Relaxed structures: amorphous Al58La16Mg14Ti12 oxide

A learned potential made each cell by melting and quenching, and DFT then relaxed it at 0 K.

A cell of the glass, with its volume free (Al24La6Mg6O61Ti5), relaxed in r2SCAN+rVV10:
102
Lattice="10.6842 0 0 0 10.6842 0 0 0 10.6842" pbc="T T T"
Al 3.8 5.142 0.078
Al 9.473 7.567 0.079
O 9.881 0.666 0.487
La 9.078 3.864 0.588
Al 1.07 6.277 0.638
O 2.776 7.272 0.649
Al 2.309 10.021 0.598
Mg 0.804 1.942 0.699
O 6.897 4.851 0.65
O 7.218 10.132 0.73
O 2.406 1.019 1.015
La 4.417 2.246 1.085
O 9.839 6.059 1.078
O 7.185 2.007 1.212
O 5.259 8.241 1.293
O 9.387 8.704 1.516
Al 8.856 10.381 1.544
O 4.32 4.807 1.711
Al 5.922 9.771 1.959
O 0.689 3.269 2.219
Al 6 4.691 2.176
O 2.235 9.312 2.219
Al 2.614 7.63 2.393
O 4.828 0.288 2.461
O 1.335 6.373 2.475
O 8.441 3.776 2.92
Al 5.503 7.478 2.851
Mg 2.867 0.291 3.017
O 8.578 0.641 3.014
Al 7.48 2.233 2.964
O 5.805 3.124 3.076
O 6.48 6.064 3.189
O 3.177 2.325 3.277
La 8.907 7.264 3.346
O 0.926 0.85 3.368
O 6.579 8.826 3.392
O 3.922 7.348 3.536
Ti 1.383 2.769 3.771
Al 1.021 5.833 4.15
O 10.155 9.255 4.2
Ti 10.111 0.513 4.25
Al 4.565 2.63 4.298
O 10.02 5.436 4.501
Al 9 3.797 4.659
O 7.577 2.344 4.757
O 10.344 2.581 4.788
O 1.888 4.449 4.817
O 1.456 7.387 4.872
O 5.01 1.166 5.276
O 4.516 3.94 5.417
Mg 3.415 7.805 5.357
O 8.014 7.371 5.532
Mg 6.824 8.967 5.469
O 2.691 9.731 5.453
Ti 0.832 9.089 5.57
O 2.355 1.821 5.655
La 6.169 5.652 5.668
O 0.082 0.158 5.908
Al 6.649 1.517 5.97
Al 3.467 0.544 6.084
Al 3.057 4.526 6.221
O 8.231 4.518 6.197
O 5.222 8.109 6.19
O 7.481 10.648 6.309
O 3.665 6.156 6.564
O 8.797 2.135 7.113
La 0.596 2.185 7.15
O 0.44 8.342 7.142
La 9.605 6.363 7.189
O 6.216 2.684 7.317
Al 8.61 0.436 7.614
O 2.741 3.634 7.749
O 0.418 4.79 7.711
Al 4.68 7.263 7.687
O 3.905 0.549 7.778
Ti 7.822 3.43 7.892
O 6.116 6.185 7.952
O 10.217 0.398 8.269
Mg 4.463 2.545 8.388
O 3.409 7.9 8.697
Mg 1.506 8.184 8.823
O 8.261 5.077 8.924
O 7.626 0.099 9.022
Al 1.515 4.216 8.984
O 5.743 8.903 9.128
Al 4.704 10.388 9.102
O 7.918 2.655 9.543
O 9.179 8.935 9.579
O 0.593 2.887 9.69
O 5.4 1.177 9.817
Ti 6.745 5.914 9.78
Al 7.384 9.143 9.794
Al 10.28 10.309 9.773
O 4.306 3.682 9.935
O 0.305 7.074 9.895
O 1.173 9.691 10.036
O 4.931 6.354 10.155
Al 7.111 1.264 10.285
O 2.033 5.042 10.447
O 7.627 7.373 10.39
Al 4.24 8.007 10.402
O 3.814 9.764 10.476

A cell of the glass, with its volume free (Al23La7Mg5O60Ti5), relaxed in r2SCAN+rVV10:
100
Lattice="10.6995 0 0 0 10.6995 0 0 0 10.6995" pbc="T T T"
Al 0.357 6.101 0.504
O 7.059 9.951 0.477
O 6.685 7.041 0.647
Al 5.895 5.256 0.659
Al 3.299 7.352 0.692
O 10.295 4.48 0.822
O 4.042 8.973 0.751
Al 0.966 3.312 0.863
Al 7.093 0.866 1.056
O 4.891 3.749 1.068
O 1.992 4.859 1.143
O 9.583 7.082 1.126
O 1.553 7.39 1.079
O 10.017 9.952 1.193
Mg 6.064 8.709 1.517
Ti 10.131 0.933 1.735
O 5.595 1.495 1.757
O 7.336 4.899 1.797
Ti 4.071 0.04 1.891
O 8.452 1.59 1.865
Ti 8.071 6.526 2.127
O 3.993 6.637 2.343
O 0.767 2.459 2.407
O 3.353 1.658 2.655
Al 4.678 2.873 2.654
Al 2.703 5.435 2.653
La 0.351 8.566 2.828
O 2.489 10.134 2.916
O 6.78 7.596 3.037
O 5.268 9.975 2.968
Al 1.747 1.138 3.327
O 0.131 0.296 3.358
O 3.45 4.051 3.454
O 1.446 6.147 3.641
O 9.237 6.445 3.64
Al 5.226 6.92 3.615
O 5.644 2.793 4.143
La 10.492 4.238 4.091
O 5.755 5.579 4.563
Mg 3.278 9.317 4.578
O 8.329 3.852 4.745
O 4.559 7.956 4.814
O 1.895 1.998 4.932
Al 6.571 4.109 4.873
Al 3.018 3.382 5.028
O 1.571 8.4 5.048
La 6.117 0.547 5.06
Al 9.236 6.995 5.316
Al 1.618 6.554 5.415
O 9.577 8.707 5.444
O 3.796 0.195 5.671
O 2.08 4.735 5.652
O 10.654 6.181 6.004
O 10.399 2.934 6.052
Al 0.458 9.075 6.237
O 0.133 0.07 6.343
O 8.096 1.385 6.262
Al 0.82 1.635 6.368
O 8.073 6.329 6.368
Ti 8.552 3.093 6.518
La 6.084 7.317 6.459
O 6.853 9.616 6.469
O 3.777 3.267 6.623
O 6.657 3.708 6.612
Mg 8.83 10.287 6.584
O 2.624 6.79 6.894
Al 3.086 5.009 7.129
Ti 3.695 0.926 7.307
O 5.437 1.464 7.398
O 4.804 5.383 7.622
Al 5.27 3.46 7.658
O 0.672 8.385 7.81
O 1.823 1.572 7.875
Mg 9.464 5.957 7.875
O 9.024 3.954 8.129
O 3.932 10.156 8.311
Al 1.653 7.027 8.454
O 8.755 10.319 8.546
O 2.597 5.357 8.812
O 5.656 7.632 8.82
La 6.538 10.33 8.797
Al 4.218 6.538 8.935
O 8.457 7.336 8.907
O 4.609 3.145 9.251
O 0.276 6.401 9.44
O 2.963 7.837 9.49
Al 7.024 6.81 9.626
Al 1.38 1.363 9.659
O 6.801 5.044 9.812
La 10.009 8.912 9.756
Al 3.257 9.74 9.909
O 1.622 10.376 10.035
O 6.805 1.795 10.241
La 8.536 3.478 10.307
Mg 3.281 4.26 10.307
O 2.196 2.674 10.476
Al 5.072 2.181 10.648
O 4.347 6.014 10.64
O 4.164 0.593 10.662
O 10.581 1.838 10.674

A cell of the glass, with its volume free (Al24La6Mg6O61Ti5), relaxed in r2SCAN+rVV10:
102
Lattice="10.7262 0 0 0 10.7262 0 0 0 10.7262" pbc="T T T"
Al 8.934 5.818 0.028
O 9.738 7.385 0.021
O 2.528 7.634 0.02
O 4.364 1.887 0.158
O 4.937 9.816 0.248
Ti 1.011 0.677 0.252
Al 3.86 6.479 0.367
O 0.2 9.707 0.646
Mg 0.947 6.274 0.672
Ti 8.304 1.176 0.823
O 8.565 3.041 0.819
O 7.53 9.817 1.067
O 2.743 5.408 1.192
O 5.374 4.07 1.39
O 4.961 7.281 1.495
O 8.579 5.594 1.74
Ti 5.9 8.948 1.714
O 1.821 0.854 1.824
Ti 4.72 2.491 1.813
O 0.172 2.997 1.847
La 2.616 8.988 2.127
Al 9.418 4.022 2.225
La 9.362 8.726 2.362
O 6.15 1.63 2.451
O 0.707 7.223 2.491
O 8.7 0.851 2.606
Al 3.111 4.786 2.737
Al 1.437 2.275 2.847
O 3.136 2.99 2.81
La 6.562 5.767 2.862
O 7.134 8.072 2.922
O 4.977 9.681 3.011
O 8.123 3.473 3.411
Al 7.553 1.827 3.488
O 10.074 4.845 3.724
O 4.46 5.252 3.747
Al 0.578 6.094 3.87
O 2.214 10.216 3.932
O 1.956 5.034 4.003
O 9.242 9.563 4.449
O 3.124 7.781 4.481
O 1.297 2.335 4.606
Al 8.709 4.397 4.844
La 6.65 9.604 4.795
Al 4.069 6.403 5.034
O 7.048 1.437 5.113
Mg 2.926 3.599 5.181
O 8.358 6.131 5.25
Ti 2.787 9.378 5.333
O 6.833 4.315 5.415
O 0.311 6.847 5.421
O 5.685 7.08 5.371
O 4.445 2.463 5.891
Al 10.25 9.767 5.86
Al 0.254 2.25 5.969
Al 6.187 2.773 5.964
O 4.336 10.302 5.986
O 9.499 3.358 6.083
Al 6.761 5.948 6.244
O 1.222 9.499 6.238
O 3.301 5.375 6.282
Al 9.518 6.877 6.404
O 10.234 0.74 6.479
Mg 1.377 5.899 6.8
Al 4.077 1.087 6.948
O 9.379 8.582 6.858
O 6.956 9.837 7.058
O 1 3.444 7.228
O 2.402 1.266 7.487
O 7.702 6.849 7.53
O 6.648 2.589 7.629
O 5.645 5.447 7.599
O 10.22 5.763 7.583
Al 10.058 4.079 7.658
Mg 5.072 9.328 7.731
La 8.347 1.129 7.945
Al 7.9 8.59 7.905
O 3.267 8.73 7.941
Mg 1.81 10.168 8.03
Al 3.858 5.304 8.079
O 4.801 0.46 8.473
Al 2.125 2.728 8.485
O 2.295 6.135 8.493
O 3.634 3.607 8.583
O 9.384 3.108 8.889
Al 6.354 6.502 8.92
O 0.753 8.709 8.855
Al 2.252 7.796 9.003
O 6.319 8.287 8.994
O 8.688 9.561 9.207
La 5.997 3.435 9.664
O 4.72 5.967 9.684
O 1.171 2.414 9.941
O 7.418 5.535 9.933
Al 10.158 8.868 9.946
Mg 6.779 9.926 10.023
O 2.384 10.706 9.979
Al 4.115 0.343 10.083
O 7.112 1.184 10.088
Al 10.237 3.057 10.52
O 9.873 1.131 10.562
O 10.426 4.844 10.702

A cell of the glass, with its volume free (Al23La7Mg6O59Ti4), relaxed in r2SCAN+rVV10:
99
Lattice="10.7252 0 0 0 10.7252 0 0 0 10.7252" pbc="T T T"
Al 7.118 5.334 0.23
O 9.569 2.813 0.422
La 3.076 7.54 0.423
Al 9.966 4.591 0.509
Ti 0.395 9.598 0.77
O 1.163 0.645 0.858
Al 2.74 3.52 0.904
Mg 5.794 2.756 0.976
O 7.316 1.537 1.097
O 5.74 4.658 1.106
O 3.097 5.198 1.245
O 6.62 9.266 1.288
O 8.266 4.615 1.474
O 3.975 2.466 1.702
O 10.563 5.784 1.685
O 5.067 7.127 1.797
O 9.79 9.435 1.844
Al 8.469 2.718 1.877
O 1.323 3.382 1.884
O 1.868 9.016 1.911
Al 0.729 1.777 2.135
Al 4.623 5.494 2.116
Mg 6.775 0.194 2.427
Mg 1.422 5.27 2.543
Al 6.325 8.054 2.526
O 9.82 1.874 2.836
Mg 9.035 5.855 2.808
O 4.749 0.098 3.022
O 7.819 7.321 3.141
Al 3.759 1.547 3.154
O 2.028 1.228 3.334
O 7.329 2.808 3.258
O 2.629 6.834 3.309
Al 1.717 8.286 3.504
Mg 9.139 8.916 3.64
O 4.489 5.092 3.81
O 7.953 10.512 3.933
O 5.625 8.409 4.14
Al 9.22 0.958 4.234
O 0.161 8.026 4.296
Al 4.477 9.677 4.345
O 1.322 5.04 4.466
O 8.995 4.866 4.568
O 2.666 9.461 4.551
Al 1.58 0.223 4.717
O 4.462 2.201 4.657
O 10.61 0.039 4.76
Al 7.866 3.453 4.763
Al 2.92 5.769 4.757
Al 4.884 3.873 5.019
Al 10.607 4.853 5.411
La 6.956 6.705 5.401
O 8.656 2.054 5.524
O 6.489 4.202 5.558
O 8.629 8.362 5.8
O 3.478 4.363 5.932
O 2.357 1.055 6.013
O 0.182 3.226 5.95
Al 10.348 7.938 5.986
O 4.863 10.408 5.963
Al 4.083 1.239 6.145
O 3.102 6.767 6.211
Mg 2.036 3.009 6.489
O 10.432 6.234 6.538
La 7.318 10.138 6.839
Al 9.922 2.13 6.902
O 5.721 7.811 7.302
O 0.5 8.823 7.272
O 9.466 0.445 7.427
O 4.107 2.297 7.498
Al 3.313 5.439 7.516
La 3.435 8.696 7.48
O 7.522 5.9 7.581
O 6.756 1.779 7.801
O 1.885 4.435 7.882
O 9.144 3.195 8.081
O 0.669 1.884 8.162
O 4.94 5.033 8.179
Ti 0.412 10.523 8.248
Al 6.007 6.449 8.396
Ti 5.543 2.864 8.496
Ti 8.315 4.65 8.596
O 2.238 10.397 8.661
La 0.5 6.552 8.816
O 2.902 6.788 8.8
Al 1.279 3.294 9.093
O 7.198 9.808 9.157
O 6.951 4.016 9.622
La 8.395 1.188 9.738
O 10.273 10.331 9.78
O 5.254 1.942 10.005
O 0.542 4.551 10.039
O 8.929 5.623 10.014
O 4.519 9.105 10.004
O 2.613 2.774 10.084
O 6.469 6.918 10.074
Al 6.277 8.82 10.303
La 3.371 0.559 10.417
O 0.934 8.147 10.383

A cell of the glass, with its volume free (Al23La7Mg5O60Ti5), relaxed in r2SCAN+rVV10:
100
Lattice="10.755 0 0 0 10.755 0 0 0 10.755" pbc="T T T"
O 5.488 1.895 0.046
O 4.753 4.427 0.031
O 10.657 5.754 0.118
O 10.088 0.271 0.619
O 1.759 0.733 0.71
Al 0.296 1.828 0.799
O 4.933 9.369 0.8
O 7.897 2.74 0.91
O 6.705 4.977 1.442
O 8.923 7.216 1.355
La 6.457 7.397 1.379
La 9.119 4.577 1.642
La 6.924 0.866 1.865
Al 4.955 4.588 2.028
Mg 0.901 10.277 1.98
O 3.208 3.439 2.069
O 4.479 6.37 2.078
O 10.698 2.87 2.178
O 7.572 9.423 2.206
O 2.336 8.82 2.266
Ti 4.041 9.448 2.353
O 4.087 0.46 2.627
Al 8.936 8.491 2.659
O 10.599 8.877 2.797
Al 4.029 2.149 2.937
O 5.627 2.886 2.867
O 0.954 0.606 3.537
O 0.232 6.319 3.51
O 5.043 8.441 3.512
Ti 1.291 7.902 3.569
O 8.362 1.242 3.778
Mg 10.217 1.786 3.817
La 1.833 4.349 3.925
O 4.759 4.942 3.934
Al 4.454 6.69 3.923
O 8.734 4.788 4.103
O 8.391 7.676 4.138
O 2.71 6.826 4.282
Al 9.46 6.354 4.459
O 3.828 2.471 4.664
O 5.799 0.411 4.794
Al 5.342 3.533 4.759
O 0.072 3.174 5.148
O 1.429 8.934 5.08
Al 1.078 10.682 5.107
Al 7.325 1.282 5.158
O 6.884 2.942 5.453
Al 9.401 4.083 5.588
La 6.605 9.002 5.566
Ti 4.118 0.803 5.737
O 5.04 7.025 5.69
O 10.442 0.471 5.996
O 2.27 0.841 5.988
O 10.088 5.796 6.007
Mg 2.979 7.963 6.088
O 2.161 4.803 6.259
O 4.003 9.674 6.443
O 5.045 4.042 6.504
O 7.719 0.425 6.622
O 8.855 8.844 6.919
Al 0.806 5.744 6.993
O 8.765 3.522 7.139
Al 6.803 3.601 7.142
Al 9.284 10.521 7.059
Al 5.767 6.387 7.212
O 4.506 1.321 7.336
Al 3.557 4.457 7.328
O 7.188 5.349 7.396
O 1.641 7.212 7.477
La 0.782 2.213 7.573
O 6.509 7.921 7.752
Al 3.648 10.471 8.048
O 0.048 4.719 8.204
O 4.365 5.828 8.152
Al 8.906 4.956 8.326
Al 8.181 8.055 8.302
O 2.685 3.617 8.589
O 10.039 0.169 8.653
O 2.281 0.617 8.723
O 6.496 2.76 8.672
O 9.168 6.682 8.806
O 3.225 8.87 9.039
O 5.17 10.42 9.04
Al 1.978 7.625 9.161
Al 6.167 1.13 9.299
Mg 1.161 4.672 9.808
Mg 0.996 10.444 9.831
O 8.105 4.545 9.874
Al 4.222 5.874 9.933
O 8.582 8.804 9.879
Al 4.805 8.901 9.851
O 2.501 6.199 10.034
O 0.643 8.433 10.041
O 7.498 0.47 10.148
O 5.31 7.254 10.121
Al 9.014 10.517 10.064
O 0.674 2.797 10.162
La 3.242 2.266 10.407
Ti 9.913 7.309 10.474
Ti 6.715 3.627 10.614

A cell of the glass, with its volume free (Al24La6Mg6O61Ti5), relaxed in r2SCAN+rVV10:
102
Lattice="10.6695 0 0 0 10.6695 0 0 0 10.6695" pbc="T T T"
O 6.379 8.655 0.23
O 4.37 4.096 0.322
Al 7.798 7.387 0.452
O 7.516 0.305 0.58
O 1.683 5.814 0.618
O 3.149 8.919 0.565
Al 4.753 8.287 0.936
Al 5.368 5.29 1.012
Al 7.431 2.044 1.053
Al 3.925 2.579 1.11
O 8.709 6.065 1.161
Al 1.143 1.548 1.393
O 5.748 2.132 1.445
O 2.095 3.013 1.402
O 0.605 8.832 1.408
O 4.382 6.67 1.531
Al 1.464 4.583 1.846
O 8.451 8.588 1.832
O 10.36 4.241 1.973
Al 2.21 9.256 2.037
Ti 7.023 9.775 1.987
O 2.313 0.359 2.159
O 5.315 9.2 2.375
O 10.511 1.517 2.556
O 5.941 4.681 2.619
Al 9.442 5.641 2.644
O 7.945 2.371 2.709
Al 10.082 8.474 2.689
O 3.998 2.52 3.006
Al 5.753 2.942 3.042
Al 3.553 6.585 3.124
Al 9.63 3.026 3.288
O 2.328 5.277 3.29
O 2.82 8.216 3.34
O 10.289 6.917 3.392
O 7.428 10.476 3.549
Al 3.121 1.138 3.612
O 8.355 4.785 3.717
Al 6.691 5.664 3.972
O 10.346 9.607 4.009
O 4.999 6.708 4.111
Mg 4.64 8.861 4.208
Al 0.005 0.657 4.295
Al 7.652 1.347 4.391
O 4.059 0.042 4.537
O 1.63 1.445 4.47
O 0.007 3.98 4.472
O 9.328 1.827 4.712
O 6.263 2.446 4.676
Al 1.486 4.809 4.841
O 7.58 7.04 4.758
O 6.451 4.986 5.613
O 2.428 3.67 5.797
O 0.929 6.123 5.827
La 9.217 5.339 5.907
O 5.668 8.828 5.902
La 7.982 9.005 5.88
O 7.483 0.595 6.045
Mg 5.702 6.773 5.991
O 0.2 0.373 6.184
Al 6.373 3.402 6.249
La 1.054 8.357 6.178
Ti 1.541 1.886 6.344
La 5.069 0.355 6.561
Mg 9.224 1.559 6.757
O 3.92 6.072 6.776
Al 3.579 4.337 6.946
O 4.813 3.042 6.955
O 7.944 3.114 7.023
O 9.569 7.598 7.013
O 3.044 8.753 7.176
O 2.809 1.126 7.284
O 0.342 2.694 7.449
O 6.063 6.941 7.976
Ti 4.154 7.524 8.006
O 7.728 9.763 8.471
O 2.928 4.138 8.58
Al 9.647 6.967 8.644
O 8.605 5.535 8.733
O 9.146 1.565 8.795
Al 7.573 2.682 8.807
O 6.317 4.029 8.801
O 4.914 9.566 8.783
O 6.276 1.39 8.92
Al 6.81 5.672 8.921
O 0.647 6.452 8.897
O 0.825 9.16 9.137
Al 0.006 2.395 9.157
Mg 4.649 3.02 9.202
La 2.723 10.515 9.281
O 3.237 6.927 9.374
Ti 1.734 5.147 9.539
Ti 6.444 10.276 9.492
O 0.298 3.966 9.852
O 8.977 7.894 9.931
La 9.69 10.096 10.04
O 3.725 1.574 10.343
O 0.706 1.231 10.359
Mg 1.568 7.727 10.386
O 8.116 3.087 10.534
Mg 9.272 4.64 10.633
O 6.522 6.121 10.633
